Ca2SiSe4 (Cmmm)

Ca2SiSe4 was modelled from Ca2SnSe4 (Cmmm; itself a constructed crystal) by replacing Sn by Si.

Method
VASP relaxed the cell in r2SCAN, with PBE PAW potentials (Si, Ca_sv, Se), a 500 eV cutoff, Gaussian smearing of 0.02 eV. That geometry also served for G0W0@r2SCAN (VASP). A copy was also relaxed with PBEsol (VASP).

Computing times, on virtual CPUs of a shared AMD EPYC server
Method | k-points | One run
r2SCAN (VASP) | 4×4×7 | 3.4 min on 1 CPU
PBEsol (VASP) | 4×4×7 | 1.7 min on 1 CPU
HSE06 (VASP) | 2×2×4 | 2.6 min on 4 CPUs
HSEsol (VASP) | 2×2×4 | 2.6 min on 4 CPUs
G0W0@r2SCAN (VASP) | 3×3×5 | 35 min on 16 CPUs
evGW@r2SCAN (VASP) | 2×2×4 | 14 min on 16 CPUs
One run is the wall time to compute the 7-atom cell from scratch, at fixed geometry with those k-points, plus any analysis of its bands, orbitals and charges, which differs between methods.

The G0W0@r2SCAN gap is rough, as its basis and k-mesh aren't fully converged. Optical values are for the mean permittivity over polarisations, from direct transitions, broadened by 0.1 eV or more, and lack excitons, local fields and phonons. They have a k-mesh of their own, which can leave them a few per cent off. For G0W0@r2SCAN they come from the transitions of r2SCAN, all moved by the difference between the direct gaps, which can jump by a few tenths of an eV where that gap changes its k-point or its bands. The onset of absorption is not the band gap. In tests on known crystals, it was typically 23% too low in PBEsol and 8% too low in r2SCAN.

Structure
data_Ca2SiSe4
_symmetry_space_group_name_H-M 'Cmmm'
_symmetry_Int_Tables_number 65
_cell_length_a 8.575
_cell_length_b 11.594
_cell_length_c 3.834
_cell_angle_alpha 90
_cell_angle_beta 90
_cell_angle_gamma 90
loop_
_atom_site_label
_atom_site_fract_x
_atom_site_fract_y
_atom_site_fract_z
Ca1 0.25 0.25 0
Se1 0.2997 0 0
Se2 0 0.2839 0.5
Si1 0 0.5 0.5

Properties
Property | Method and value
Band gap (eV) | r2SCAN gives 0.38, G0W0@r2SCAN gives 1.32, PBEsol gives 0.00
Formation energy (eV/atom) | r2SCAN gives −1.339, PBEsol gives −1.187
Volume per atom (Å³) | r2SCAN gives 27.23, PBEsol gives 26.57
Onset of strong absorption (10 per μm), in eV | G0W0@r2SCAN gives 3.38

In r2SCAN the gap is direct; the valence edge is mainly Se p; the conduction edge is mainly Si s and Se p. evGW@r2SCAN tends to overestimate gaps. The self-consistent evGW@r2SCAN in the program VASP gives a band gap of 1.53 eV.

Stability
At 0 K, PBEsol finds no imaginary vibration at the zone centre, though the machine-learned potential SevenNet-l3i5 finds it unstable, with imaginary vibration at the zone centre (down to 44i cm⁻¹).